Relaxed structures from a DFT study of a regular O atom near the interface of amorphous SiO2 on amorphous InGaZnO4

They can include metastable forms and reference structures, such as a clean host or a free molecule. Learned potentials proposed many of the starting structures, and made any amorphous part.

A reaction's end (Ga20HIn20O150Si35Zn20, charge +1), relaxed in r2SCAN:
246
Lattice="11 0 0 0 11 0 0 0 26.3236" pbc="T T T"
O 6.879 4.559 0.011
Si 9.31 10.117 0.093
O 4.721 10.31 0.129
O 7.617 9.995 0.192
O 9.756 0.591 0.418
O 6.708 1.919 0.427
Zn 0.466 5.819 0.518
O 1.567 7.501 0.523
Zn 8.836 2.184 0.599
O 4.636 3.787 0.582
Ga 6.273 0.181 0.742
O 2.167 2.512 0.728
O 2.061 10.421 0.834
In 5.419 5.826 0.931
O 9.568 6.078 0.963
O 6.646 7.504 1.162
O 10.02 9.095 1.167
In 8.65 7.618 1.875
Ga 0.944 8.794 1.864
Zn 3.033 3.899 1.958
O 9.088 3.322 2.139
O 1.113 4.78 2.131
In 1.935 1.036 2.203
O 6.077 10.832 2.52
O 4.34 5.452 2.704
Zn 4.651 9.423 2.691
Ga 10.745 3.664 2.808
O 2.758 8.508 2.83
O 10.988 7.559 3.074
O 6.011 2.9 3.19
O 0.744 10.263 3.198
O 0.476 2.059 3.291
O 3.537 10.98 3.348
Zn 7.888 2.607 3.423
O 3.154 2.579 3.453
O 8.178 8.592 3.645
Zn 3.723 7.056 3.736
Ga 5.592 4.574 3.804
Zn 0.869 5.99 3.779
Zn 7.488 10.357 3.835
O 7.04 5.704 3.934
In 5.085 1.239 4.035
O 8.574 0.945 4.164
Ga 2.292 9.867 4.159
O 5.173 8.29 4.294
O 10.462 4.621 4.438
In 10.655 0.663 4.612
In 9.989 8.285 4.766
O 2.436 6.191 4.889
Zn 6.888 7.483 4.883
Ga 2.566 2.194 5.167
In 8.536 5.05 5.319
O 6.299 10.947 5.323
O 1.716 0.562 5.434
O 7.434 3.284 5.504
O 4.805 4.585 5.499
O 2.675 9.062 5.734
O 10.077 10.035 5.791
O 4.229 1.819 5.912
O 8.648 7.039 5.854
Zn 5.13 9.365 5.988
O 0.21 7.184 6.119
O 10.175 1.977 6.219
Ga 3.139 5.027 6.196
In 8.005 1.304 6.28
O 1.927 3.565 6.291
Zn 10.937 3.774 6.257
Ga 1.927 7.582 6.528
Ga 5.9 3.667 6.687
O 6.322 8.043 6.989
O 9.553 4.857 7.261
In 2.165 10.558 7.303
O 2.959 6.364 7.428
O 6.258 2.029 7.488
Ga 10.01 6.73 7.497
Ga 4.719 1.028 7.639
O 4.351 10.209 7.577
O 6.702 4.985 7.741
Zn 10.077 9.97 7.726
O 8.031 10.813 7.88
O 3.982 4.003 7.984
Ga 7.54 8.988 7.968
Zn 10.545 1.782 8.195
O 1.629 8.69 8.197
O 2.938 1.31 8.306
O 9.243 8.278 8.273
O 0.439 0.108 8.427
O 8.697 2.283 8.386
Ga 2.435 3.048 8.51
Zn 5.875 6.705 8.514
Ga 8.024 4.019 8.663
H 4.106 4.675 8.682
O 0.652 3.331 8.808
O 0.327 6.287 8.822
Ga 7.372 1.164 9.295
In 2.301 7.012 9.405
O 4.388 7.668 9.449
O 5.441 0.729 9.556
Ga 10.801 4.764 9.679
O 6.868 9.04 9.692
In 4.822 9.652 9.763
O 6.904 3.066 9.947
O 8.965 4.981 9.936
Zn 0.938 9.55 9.945
Zn 5.103 2.67 10.346
O 3.184 2.934 10.345
O 3.392 5.614 10.51
O 6.338 6.201 10.46
O 2.893 10.078 10.64
O 10.31 10.178 10.71
In 2.685 1.036 10.947
O 8.059 0.599 10.978
In 8.439 9.338 11.008
O 1.403 8.012 11.165
O 0.59 4.968 11.326
Ga 7.918 5.813 11.274
Ga 4.743 6.669 11.267
O 9.775 2.623 11.391
Ga 10.218 0.822 11.604
Zn 2.487 4.323 11.559
O 8.974 7.261 11.727
In 7.785 2.668 11.885
O 0.981 1.431 11.96
O 4.692 8.427 12.062
O 5.662 2.349 12.2
In 0.164 6.837 12.391
Zn 10.81 3.73 12.647
O 7.48 4.63 12.62
In 2.665 8.862 12.787
O 3.472 1.075 12.946
O 7.519 9.349 12.89
O 4.478 5.653 13.052
O 9.812 10.964 13.28
Si 4.992 1.451 13.424
O 2.325 4.165 13.455
O 2.127 6.862 13.482
Ga 5.689 9.09 13.547
O 5.809 0.047 13.552
Zn 7.798 0.144 13.639
O 10.208 5.416 13.623
Zn 8.498 7.825 13.666
O 10.416 8.358 13.694
O 1.306 10.227 13.789
In 5.859 4.231 13.94
Si 3.032 5.57 13.917
In 1.657 1.52 14.012
O 8.145 2.025 13.991
Si 10.742 9.883 14.098
O 10.801 2.571 14.19
O 6.543 7.676 14.476
O 3.995 9.164 14.53
O 5.071 2.474 14.642
Si 9.38 2.491 14.973
Si 9.723 5.383 15.164
O 8.615 6.595 15.371
O 9.008 3.98 15.495
O 3.419 5.591 15.49
O 6.334 5.216 15.607
O 10.274 10.052 15.649
Si 6.96 6.658 15.676
O 2.139 1.859 15.909
O 10.986 5.614 16.124
Si 4.005 9.608 16.112
O 9.589 1.525 16.243
O 5.302 10.562 16.249
O 7.812 10.689 16.473
O 2.681 10.386 16.591
Si 9.406 10.974 16.654
O 4.336 3.656 17.038
Si 3.56 5.053 17.018
O 6.672 7.305 17.124
O 4.247 8.367 17.095
Si 6.432 0.129 17.238
Si 2.429 0.909 17.154
O 6.248 1.729 17.387
O 2.055 4.904 17.62
Si 0.535 5.454 17.626
Si 4.902 2.467 17.947
Si 5.256 7.411 17.919
O 3.733 1.348 18.03
O 4.437 6.025 17.987
O 1.189 0.92 18.186
O 9.866 10.713 18.168
O 0.505 6.944 18.269
O 10.557 4.481 18.479
O 6.379 10.47 18.715
Si 10.857 0.67 19.035
O 10.01 2.024 19.3
O 5.297 3.051 19.413
O 5.694 8.014 19.366
O 2.537 8.044 19.595
Si 1.082 7.335 19.713
Si 10.305 3.532 19.765
Si 5.8 9.557 19.909
O 4.268 9.911 20.314
O 3.087 4.012 20.437
O 0.242 10.991 20.437
O 0.097 8.362 20.483
O 1.254 5.987 20.577
O 0.626 3.463 20.687
Si 4.667 3.827 20.666
O 9.085 4.098 20.696
O 5.256 5.329 20.862
Si 3.267 8.769 20.855
Si 1.728 4.544 21.099
Si 0.553 9.684 21.315
O 6.651 9.765 21.259
O 3.999 7.613 21.741
O 2.119 9.521 21.707
O 4.921 2.994 22.029
Si 4.988 6.377 22.064
Si 8.791 3.952 22.279
O 6.442 6.953 22.427
O 7.506 3.02 22.538
O 1.89 4.696 22.698
O 10.776 9.808 22.705
Si 6.696 10.359 22.784
O 6.025 0.827 22.894
O 8.86 8.029 22.852
Si 6.071 2.426 23.004
O 10.132 3.407 23
O 8.508 5.395 23.03
O 8.279 10.594 23.093
Si 7.817 6.868 23.224
O 4.355 5.535 23.328
Si 9.388 9.471 23.404
Si 2.904 5.042 23.892
O 6.031 9.368 23.855
O 5.752 2.896 24.531
Si 10.552 3.433 24.567
O 2.358 6.331 24.737
O 0.718 2.346 24.831
O 2.959 3.681 24.79
O 7.547 6.917 24.837
O 9.662 9.434 24.991
O 2.966 0.907 25.148
O 10.894 4.929 25.149
O 2.834 9.086 25.088
O 9.115 3.181 25.32
Si 2.229 2.362 25.432
In 8.701 5.275 25.627
In 6.185 8.461 25.643
Si 2.761 7.569 25.705
Si 3.132 10.467 25.921
Si 5.935 3.232 26.099
O 4.314 7.282 26.183

A reaction's end (Ga20HIn20O150Si35Zn20, charge +1), relaxed in r2SCAN:
246
Lattice="11 0 0 0 11 0 0 0 26.3236" pbc="T T T"
O 6.886 4.552 0.013
Si 9.321 10.106 0.107
O 4.739 10.3 0.114
O 7.627 9.983 0.195
O 6.714 1.905 0.419
O 9.764 0.576 0.454
Zn 0.474 5.805 0.543
O 1.573 7.49 0.53
Zn 8.839 2.172 0.608
O 4.643 3.776 0.578
O 2.172 2.513 0.733
Ga 6.282 0.169 0.752
O 2.082 10.415 0.841
In 5.422 5.813 0.942
O 9.573 6.061 0.977
O 6.643 7.497 1.166
O 10.022 9.068 1.174
In 8.642 7.598 1.879
Ga 0.947 8.77 1.879
Zn 3.043 3.889 1.973
In 1.935 1.029 2.204
O 9.084 3.301 2.152
O 1.117 4.772 2.161
O 6.077 10.805 2.525
O 4.343 5.429 2.712
Zn 4.655 9.397 2.715
Ga 10.733 3.662 2.825
O 2.762 8.48 2.849
O 0.006 7.541 3.096
O 6.006 2.871 3.176
O 0.749 10.256 3.19
O 0.481 2.059 3.304
O 3.541 10.962 3.351
O 3.161 2.557 3.456
Zn 7.883 2.606 3.451
O 8.173 8.572 3.649
Ga 5.608 4.543 3.817
Zn 0.879 5.968 3.82
Zn 3.717 7.014 3.759
Zn 7.482 10.339 3.847
O 7.055 5.684 3.91
In 5.084 1.224 4.05
O 8.565 0.925 4.173
Ga 2.293 9.858 4.157
O 5.168 8.258 4.315
O 10.427 4.626 4.446
In 10.646 0.649 4.605
In 9.973 8.254 4.773
Zn 6.882 7.452 4.865
O 2.445 6.173 4.96
Ga 2.554 2.191 5.163
O 6.284 10.918 5.334
O 1.704 0.555 5.434
In 8.478 5.016 5.37
O 7.384 3.256 5.519
O 4.822 4.596 5.485
O 2.677 9.061 5.735
O 10.09 10.012 5.783
O 4.202 1.766 5.931
O 8.625 7.018 5.875
Zn 5.123 9.34 6.006
O 0.198 7.167 6.128
O 10.174 1.969 6.21
Zn 10.932 3.768 6.218
In 7.989 1.315 6.282
O 1.906 3.558 6.28
Ga 3.201 4.993 6.314
Ga 1.937 7.543 6.461
Ga 5.741 3.658 6.824
O 6.287 8.015 7.038
O 9.567 4.84 7.284
In 2.142 10.556 7.291
O 6.249 1.986 7.52
O 2.972 6.413 7.466
Ga 10.003 6.726 7.507
O 4.337 10.172 7.614
Ga 4.703 0.992 7.657
O 6.739 4.98 7.718
Zn 10.05 9.979 7.711
O 4.031 3.999 7.888
O 8.015 10.79 7.88
Ga 7.524 8.96 7.991
Zn 10.58 1.81 8.179
O 1.59 8.713 8.184
O 9.237 8.273 8.286
O 0.415 0.108 8.434
O 2.924 1.277 8.373
O 8.714 2.27 8.372
Ga 2.523 3.08 8.421
Zn 5.836 6.634 8.49
Ga 8.063 4.016 8.629
O 0.724 3.319 8.828
O 0.328 6.284 8.833
Ga 7.367 1.165 9.267
In 2.264 7.074 9.369
O 4.365 7.622 9.547
O 5.425 0.716 9.59
Ga 10.832 4.737 9.664
O 6.859 9.021 9.722
H 3.831 5.084 9.788
In 4.823 9.639 9.782
O 6.928 3.071 9.924
O 8.992 4.968 9.934
Zn 0.918 9.568 9.922
Zn 5.131 2.68 10.31
O 3.226 2.97 10.326
O 3.389 5.557 10.521
O 6.33 6.157 10.459
O 2.889 10.062 10.673
In 2.698 1.047 10.842
O 10.326 10.171 10.758
O 8.065 0.607 10.955
In 8.434 9.371 11.016
O 1.419 8 11.139
O 0.61 4.971 11.328
Ga 7.941 5.809 11.252
Ga 4.821 6.743 11.321
O 9.787 2.629 11.378
Ga 10.249 0.837 11.599
Zn 2.416 4.186 11.595
O 8.967 7.273 11.722
O 1.018 1.458 11.912
In 7.794 2.665 11.857
O 4.735 8.488 12.072
O 5.678 2.391 12.186
In 0.173 6.86 12.377
Zn 10.753 3.764 12.641
O 7.515 4.633 12.608
In 2.681 8.924 12.757
O 3.485 1.096 12.883
O 7.546 9.387 12.92
O 4.504 5.71 13.009
O 9.836 0.009 13.291
Si 4.991 1.481 13.393
O 2.16 6.906 13.447
O 5.824 0.089 13.549
O 2.376 4.207 13.477
O 10.226 5.446 13.622
Ga 5.711 9.143 13.573
Zn 7.818 0.179 13.666
Zn 8.511 7.839 13.658
O 10.431 8.384 13.672
O 1.317 10.253 13.78
In 5.885 4.238 13.909
Si 3.067 5.625 13.902
In 1.678 1.524 13.971
O 8.16 2.059 13.987
Si 10.752 9.906 14.091
O 10.823 2.594 14.168
O 6.541 7.693 14.464
O 4.003 9.201 14.524
O 5.047 2.506 14.613
Si 9.406 2.512 14.963
Si 9.738 5.41 15.163
O 8.621 6.616 15.356
O 9.038 3.999 15.492
O 3.462 5.65 15.471
O 6.349 5.228 15.577
O 10.281 10.055 15.644
Si 6.964 6.674 15.66
O 2.148 1.863 15.873
O 10.993 5.654 16.125
Si 4.014 9.63 16.111
O 9.618 1.538 16.226
O 5.319 10.575 16.246
O 7.826 10.717 16.467
O 2.691 10.404 16.595
Si 9.423 10.991 16.647
O 4.354 3.685 17.009
Si 3.582 5.085 16.996
Si 2.436 0.935 17.135
O 6.68 7.314 17.11
O 4.258 8.383 17.086
Si 6.444 0.152 17.236
O 6.256 1.753 17.37
O 2.073 4.926 17.584
Si 0.553 5.474 17.623
Si 4.912 2.497 17.928
Si 5.269 7.431 17.912
O 3.738 1.384 18.007
O 4.451 6.045 17.981
O 1.195 0.956 18.165
O 9.882 10.731 18.161
O 0.53 6.96 18.274
O 10.583 4.493 18.476
O 6.391 10.498 18.715
Si 10.874 0.69 19.029
O 10.022 2.039 19.299
O 5.307 3.081 19.392
O 5.713 8.037 19.354
O 2.56 8.053 19.605
Si 1.104 7.346 19.721
Si 10.323 3.547 19.765
Si 5.817 9.576 19.908
O 4.285 9.925 20.317
O 0.273 0.002 20.422
O 3.103 4.023 20.433
O 0.117 8.374 20.486
O 1.27 5.994 20.579
O 0.645 3.47 20.684
Si 4.683 3.843 20.658
O 9.108 4.114 20.7
O 5.268 5.346 20.861
Si 3.287 8.783 20.864
Si 1.745 4.551 21.101
Si 0.571 9.7 21.314
O 6.672 9.773 21.257
O 4.023 7.629 21.75
O 2.136 9.534 21.712
O 4.946 3 22.014
Si 5.004 6.386 22.073
Si 8.811 3.959 22.283
O 6.462 6.953 22.438
O 7.525 3.026 22.533
O 1.905 4.697 22.698
O 10.784 9.829 22.697
Si 6.71 10.363 22.786
O 6.039 0.832 22.886
O 8.879 8.036 22.863
Si 6.089 2.431 22.998
O 10.149 3.41 23.006
O 8.527 5.4 23.039
O 8.291 10.6 23.101
Si 7.837 6.873 23.237
O 4.366 5.539 23.329
Si 9.405 9.481 23.411
Si 2.916 5.041 23.896
O 6.046 9.368 23.852
O 5.766 2.9 24.523
Si 10.564 3.426 24.576
O 2.365 6.328 24.738
O 0.731 2.338 24.834
O 2.969 3.678 24.789
O 7.565 6.919 24.849
O 9.688 9.449 24.995
O 2.84 9.079 25.092
O 2.979 0.904 25.154
O 10.905 4.919 25.166
O 9.126 3.167 25.326
Si 2.241 2.359 25.437
In 8.71 5.264 25.636
In 6.185 8.459 25.646
Si 2.767 7.563 25.711
Si 3.146 10.461 25.923
Si 5.944 3.223 26.097
O 4.32 7.272 26.188

A reaction's end (Ga20HIn20O150Si35Zn20, charge +1), relaxed in r2SCAN:
246
Lattice="11 0 0 0 11 0 0 0 26.3236" pbc="T T T"
Si 9.325 10.11 0.103
O 4.723 10.295 0.13
O 7.63 9.995 0.177
O 6.726 1.919 0.412
O 9.772 0.575 0.469
O 1.561 7.482 0.516
Zn 8.84 2.173 0.621
O 4.645 3.777 0.582
Zn 0.464 5.793 0.57
Ga 6.285 0.182 0.712
O 2.154 2.519 0.729
O 2.054 10.424 0.804
In 5.426 5.823 0.92
O 9.56 6.031 0.993
O 6.673 7.489 1.161
O 10.019 9.06 1.161
In 8.671 7.59 1.905
Ga 0.925 8.765 1.869
Zn 3.021 3.904 1.951
In 1.872 1.024 2.179
O 9.08 3.241 2.207
O 1.084 4.76 2.2
O 6.067 10.852 2.484
Zn 4.604 9.441 2.607
O 4.317 5.455 2.673
O 2.691 8.501 2.816
Ga 10.715 3.645 2.882
O 10.961 7.514 3.079
O 0.724 10.289 3.149
O 6.032 2.917 3.165
O 3.502 10.979 3.291
O 0.518 2.077 3.4
O 3.19 2.588 3.433
Zn 7.88 2.526 3.498
Zn 3.675 7.049 3.703
O 8.204 8.607 3.672
Ga 5.574 4.58 3.776
Zn 7.417 10.345 3.832
O 7.041 5.692 3.91
Zn 0.819 5.951 3.875
In 5.029 1.274 3.954
Ga 2.257 9.877 4.136
O 8.588 0.857 4.241
O 5.139 8.298 4.167
O 10.376 4.574 4.514
In 10.664 0.631 4.67
Zn 6.866 7.494 4.774
In 10.007 8.224 4.798
O 2.434 6.189 4.925
Ga 2.547 2.244 5.131
O 6.168 10.983 5.24
O 1.791 0.585 5.401
In 8.414 4.991 5.376
O 4.802 4.688 5.461
O 7.318 3.185 5.568
O 2.694 9.054 5.694
O 10.639 9.867 5.803
O 4.272 1.981 5.911
O 8.658 6.996 5.862
Zn 5.044 9.43 5.866
O 0.259 7.056 6.131
O 1.85 3.589 6.233
Ga 3.128 4.97 6.223
O 10.128 1.868 6.332
Zn 10.856 3.672 6.326
In 7.934 1.254 6.351
Ga 1.973 7.56 6.502
Ga 5.636 3.492 6.68
O 6.248 8.023 6.741
In 2.01 10.512 7.247
O 9.453 4.805 7.307
O 3.204 6.429 7.386
O 8.148 10.486 7.434
Ga 10.036 6.655 7.493
O 4.278 10.193 7.538
Ga 4.511 1.019 7.65
O 6.153 1.856 7.599
O 6.55 4.926 7.618
Zn 5.31 6.528 7.599
Zn 10.01 9.863 7.652
O 3.984 3.95 7.9
Ga 7.512 8.793 7.858
O 2.755 1.296 8.233
O 1.74 8.606 8.208
O 9.224 8.13 8.297
Zn 10.38 1.672 8.353
O 8.5 2.256 8.45
Ga 2.406 3.071 8.489
O 0.343 10.981 8.47
Ga 7.956 4.077 8.588
O 0.566 3.268 8.752
O 0.44 6.152 8.751
O 4.618 7.604 9.196
Ga 6.846 1.503 9.392
In 2.339 6.966 9.432
Ga 10.767 4.703 9.648
O 6.847 9.09 9.573
O 5.052 0.757 9.666
In 4.79 9.651 9.661
Zn 4.882 4.215 9.82
H 5.338 7.221 9.771
O 6.637 3.342 9.922
O 8.927 4.956 9.924
Zn 0.956 9.655 9.988
O 3.172 3.111 10.272
O 3.506 5.692 10.68
O 6.194 6.125 10.701
O 2.929 10.098 10.694
O 7.679 0.688 10.826
O 10.307 10.305 10.823
In 3.169 1.143 10.922
In 8.357 9.605 10.903
O 1.416 8.02 11.105
O 0.534 4.981 11.311
Ga 7.919 5.824 11.288
O 9.772 2.521 11.399
Zn 2.365 4.298 11.559
O 8.983 7.276 11.681
Ga 10.557 0.883 11.781
In 7.742 2.636 11.807
Ga 4.789 6.523 11.806
O 1.274 1.545 11.896
O 4.72 8.376 12.076
In 0.149 6.898 12.349
O 5.731 2.472 12.394
Zn 10.582 3.83 12.615
O 7.651 4.591 12.643
In 2.692 8.923 12.75
O 7.572 9.425 12.833
O 3.596 1.067 13.008
O 4.548 5.496 13.314
O 9.898 0.04 13.366
O 2.224 6.793 13.383
Si 5.091 1.467 13.531
O 2.342 4.101 13.491
Ga 5.747 9.143 13.536
O 5.911 0.061 13.624
Zn 8.527 7.863 13.568
Zn 7.888 0.171 13.73
O 10.271 5.49 13.658
O 10.431 8.386 13.689
O 1.357 10.199 13.741
In 1.855 1.907 13.954
O 8.168 2.078 14.027
Si 3.022 5.509 14.013
O 10.823 2.623 14.108
In 6.09 4.041 14.054
Si 10.819 9.896 14.125
O 6.605 7.654 14.359
O 4.06 9.178 14.512
O 5.083 2.4 14.826
Si 9.446 2.522 14.966
Si 9.767 5.437 15.194
O 8.647 6.631 15.393
O 9.075 4.011 15.503
O 6.373 5.242 15.618
O 3.272 5.604 15.593
Si 6.989 6.69 15.63
O 10.341 10.036 15.681
O 2.103 1.978 15.926
Si 4.03 9.655 16.087
O 9.696 1.541 16.219
O 0.032 5.646 16.158
O 5.363 10.55 16.272
O 2.714 10.482 16.491
O 7.872 10.752 16.455
Si 9.476 10.998 16.652
O 6.621 7.404 17.026
Si 2.443 0.975 17.115
O 4.353 3.708 17.088
Si 3.531 5.076 17.106
O 4.185 8.418 17.1
Si 6.486 0.159 17.243
O 6.282 1.757 17.398
Si 0.534 5.484 17.678
O 2.046 4.907 17.75
Si 5.238 7.474 17.883
O 3.756 1.373 17.998
Si 4.929 2.487 17.953
O 4.438 6.081 18.003
O 1.223 0.934 18.172
O 9.899 10.742 18.178
O 0.511 6.981 18.302
O 10.52 4.529 18.505
O 6.446 10.508 18.725
Si 10.899 0.697 19.037
O 10.044 2.047 19.298
O 5.724 8.054 19.323
O 5.318 3.048 19.43
O 2.562 8.077 19.608
Si 1.108 7.371 19.739
Si 10.309 3.555 19.779
Si 5.841 9.583 19.899
O 4.309 9.937 20.311
O 0.296 0.027 20.441
O 3.109 4.036 20.437
O 0.128 8.399 20.509
O 1.284 6.023 20.603
O 0.639 3.501 20.685
Si 4.686 3.837 20.673
O 9.086 4.095 20.718
O 5.285 5.336 20.869
Si 3.307 8.799 20.861
Si 1.751 4.569 21.101
Si 0.596 9.725 21.33
O 6.686 9.757 21.26
O 4.043 7.635 21.736
O 2.163 9.553 21.72
O 4.927 3 22.035
Si 5.018 6.389 22.068
Si 8.802 3.954 22.301
O 6.476 6.958 22.434
O 7.511 3.034 22.564
O 1.913 4.694 22.7
O 10.805 9.85 22.712
Si 6.719 10.358 22.782
O 6.041 0.825 22.873
O 8.898 8.042 22.858
Si 6.075 2.422 23.005
O 10.142 3.405 23.019
O 8.537 5.404 23.05
O 8.299 10.602 23.098
Si 7.853 6.882 23.231
O 4.376 5.546 23.328
Si 9.419 9.49 23.408
Si 2.926 5.046 23.892
O 6.052 9.375 23.858
O 5.739 2.874 24.531
Si 10.569 3.427 24.585
O 2.376 6.334 24.729
O 0.737 2.337 24.826
O 2.974 3.687 24.796
O 7.582 6.933 24.843
O 9.697 9.459 24.993
O 2.993 0.916 25.148
O 2.838 9.081 25.079
O 10.914 4.92 25.173
O 9.137 3.17 25.346
Si 2.245 2.365 25.431
In 8.715 5.272 25.628
In 6.206 8.456 25.645
Si 2.762 7.567 25.706
Si 3.135 10.465 25.909
Si 5.94 3.227 26.091
O 4.319 7.291 26.194
O 6.877 4.563 26.301

A reaction's end (Ga20HIn20O150Si35Zn20, charge +1), relaxed in HSE06:
246
Lattice="11 0 0 0 11 0 0 0 26.3236" pbc="T T T"
O 6.877 4.562 0.012
Si 9.309 10.11 0.081
O 4.735 10.328 0.073
O 7.618 9.985 0.194
O 9.748 0.582 0.392
O 6.699 1.913 0.415
Zn 0.46 5.83 0.536
O 1.581 7.508 0.534
Zn 8.834 2.18 0.578
O 4.64 3.793 0.563
Ga 6.268 0.174 0.734
O 2.173 2.507 0.721
O 2.102 10.431 0.84
In 5.412 5.819 0.931
O 9.559 6.088 0.971
O 6.656 7.482 1.122
O 10.021 9.091 1.155
In 8.638 7.638 1.836
Ga 0.959 8.785 1.885
Zn 3.036 3.885 1.963
O 9.087 3.284 2.141
O 1.099 4.773 2.149
In 1.938 1.036 2.2
O 6.063 10.806 2.507
O 4.353 5.437 2.706
Zn 4.641 9.414 2.738
Ga 10.728 3.657 2.817
O 2.765 8.497 2.859
O 0.018 7.565 3.099
O 5.992 2.864 3.202
O 0.759 10.276 3.173
O 0.47 2.051 3.287
O 3.139 2.557 3.445
Zn 7.878 2.619 3.447
O 3.533 10.976 3.368
O 8.179 8.588 3.609
Ga 5.594 4.538 3.824
Zn 0.869 5.969 3.806
Zn 3.707 7.017 3.763
Zn 7.481 10.36 3.83
O 7.049 5.658 3.902
In 5.079 1.22 4.053
O 8.561 0.941 4.184
Ga 2.279 9.875 4.165
O 5.167 8.256 4.319
O 10.415 4.626 4.432
In 10.641 0.661 4.599
Zn 6.89 7.445 4.787
In 9.96 8.249 4.757
O 2.432 6.179 4.963
Ga 2.547 2.189 5.155
O 6.28 10.925 5.319
O 1.692 0.559 5.436
In 8.482 5.031 5.362
O 7.396 3.281 5.523
O 4.81 4.6 5.493
O 2.639 9.069 5.739
O 10.093 10.01 5.739
O 8.603 7.029 5.83
O 4.191 1.759 5.911
Zn 5.159 9.338 6.014
O 0.182 7.188 6.132
O 10.169 1.972 6.206
Zn 10.926 3.773 6.204
In 7.985 1.344 6.277
O 1.899 3.562 6.253
Ga 3.182 4.99 6.319
Ga 1.925 7.544 6.456
Ga 5.737 3.68 6.831
O 6.289 8.034 7.081
O 9.565 4.866 7.272
In 2.136 10.559 7.292
O 6.236 2.004 7.495
O 2.944 6.412 7.467
Ga 10.014 6.73 7.513
Ga 4.698 1 7.631
O 4.329 10.18 7.597
O 6.731 4.975 7.746
Zn 10.048 9.982 7.663
O 4.008 3.999 7.89
O 8.015 10.803 7.859
Ga 7.534 8.977 8.007
Zn 10.581 1.81 8.173
O 1.601 8.722 8.202
O 9.24 8.278 8.258
O 0.403 0.098 8.419
O 2.927 1.274 8.353
O 8.709 2.273 8.361
Ga 2.525 3.064 8.443
Zn 5.855 6.651 8.505
Ga 8.055 4.009 8.639
O 0.726 3.327 8.821
O 0.33 6.293 8.845
Ga 7.378 1.155 9.259
In 2.268 7.086 9.37
O 5.44 0.708 9.552
O 4.362 7.636 9.566
Ga 10.839 4.744 9.665
O 6.865 9.052 9.733
In 4.816 9.65 9.737
H 3.83 5.086 9.771
O 6.938 3.053 9.928
O 8.999 4.951 9.937
Zn 0.912 9.565 9.931
Zn 5.141 2.636 10.306
O 3.225 2.942 10.338
O 3.399 5.558 10.505
O 6.343 6.184 10.472
O 2.915 10.073 10.68
O 10.318 10.164 10.777
O 8.064 0.601 10.943
In 2.714 1.039 10.904
In 8.422 9.387 11.041
O 1.432 7.994 11.157
O 0.609 4.965 11.331
Ga 7.949 5.801 11.252
Ga 4.824 6.751 11.322
O 9.791 2.598 11.415
Ga 10.261 0.817 11.636
Zn 2.43 4.201 11.59
O 8.967 7.265 11.732
O 1.027 1.423 11.949
In 7.797 2.638 11.856
O 4.725 8.468 12.113
O 5.691 2.332 12.169
In 0.181 6.851 12.387
O 7.502 4.607 12.586
Zn 10.764 3.75 12.654
In 2.69 8.898 12.78
O 3.492 1.098 12.925
O 7.544 9.387 12.935
O 4.507 5.703 13.008
O 9.842 10.982 13.317
Si 5.009 1.475 13.405
O 2.384 4.216 13.471
O 2.168 6.9 13.46
O 5.827 0.081 13.593
O 10.235 5.437 13.629
Ga 5.713 9.134 13.593
Zn 7.818 0.165 13.724
Zn 8.515 7.832 13.664
O 10.438 8.364 13.685
O 1.321 10.223 13.803
In 5.899 4.258 13.907
Si 3.076 5.62 13.906
In 1.675 1.478 14.004
O 8.189 2.047 13.989
Si 10.757 9.879 14.113
O 10.845 2.577 14.184
O 6.567 7.704 14.5
O 4.011 9.197 14.548
O 5.086 2.528 14.594
Si 9.427 2.497 14.968
Si 9.753 5.397 15.17
O 8.638 6.599 15.365
O 9.062 3.983 15.498
O 3.477 5.639 15.472
O 6.366 5.231 15.571
Si 6.989 6.668 15.678
O 10.275 10.03 15.662
O 2.149 1.811 15.896
O 0.005 5.648 16.13
Si 4.032 9.615 16.133
O 9.635 1.518 16.226
O 5.324 10.572 16.274
O 7.829 10.727 16.478
O 2.709 10.372 16.636
Si 9.428 10.979 16.659
O 4.347 3.674 17.018
Si 3.593 5.082 16.998
O 6.715 7.286 17.136
O 4.297 8.362 17.088
Si 2.445 0.902 17.165
Si 6.449 0.153 17.256
O 6.252 1.75 17.394
O 2.085 4.943 17.586
Si 0.562 5.476 17.627
Si 4.906 2.493 17.943
Si 5.298 7.413 17.922
O 3.74 1.376 18.026
O 4.473 6.033 17.979
O 1.211 0.913 18.198
O 9.885 10.723 18.171
O 0.523 6.958 18.277
O 10.599 4.488 18.474
O 6.409 10.492 18.727
Si 10.877 0.675 19.042
O 10.041 2.034 19.287
O 5.294 3.083 19.401
O 5.733 8.031 19.358
O 2.553 8.055 19.599
Si 1.102 7.345 19.721
Si 10.329 3.541 19.757
Si 5.825 9.569 19.91
O 4.291 9.914 20.303
O 0.244 10.994 20.445
O 3.094 4.01 20.465
O 0.12 8.369 20.491
O 1.276 5.992 20.57
O 0.637 3.476 20.691
Si 4.676 3.837 20.672
O 9.1 4.094 20.675
O 5.254 5.34 20.866
Si 3.285 8.782 20.852
Si 1.735 4.554 21.111
Si 0.573 9.692 21.321
O 6.669 9.778 21.258
O 4.014 7.629 21.737
O 2.141 9.543 21.698
O 4.953 2.991 22.017
Si 4.989 6.385 22.068
Si 8.805 3.96 22.26
O 6.441 6.954 22.44
O 7.527 3.024 22.523
O 1.879 4.721 22.706
O 10.801 9.797 22.713
O 8.864 8.036 22.832
Si 6.728 10.368 22.78
O 6.056 0.833 22.896
Si 6.099 2.431 22.998
O 10.14 3.425 22.994
O 8.518 5.408 22.979
O 8.312 10.602 23.069
Si 7.832 6.868 23.207
O 4.341 5.545 23.32
Si 9.402 9.468 23.394
Si 2.898 5.051 23.897
O 6.079 9.374 23.852
O 5.777 2.907 24.519
Si 10.549 3.458 24.562
O 0.71 2.371 24.835
O 2.953 3.683 24.779
O 2.365 6.334 24.753
O 7.575 6.906 24.819
O 9.653 9.424 24.981
O 2.946 0.91 25.129
O 2.833 9.089 25.089
O 10.879 4.948 25.152
O 9.115 3.203 25.312
Si 2.223 2.366 25.425
In 8.699 5.281 25.644
In 6.198 8.452 25.625
Si 2.768 7.577 25.713
Si 3.142 10.477 25.907
Si 5.941 3.233 26.091
O 4.322 7.286 26.182
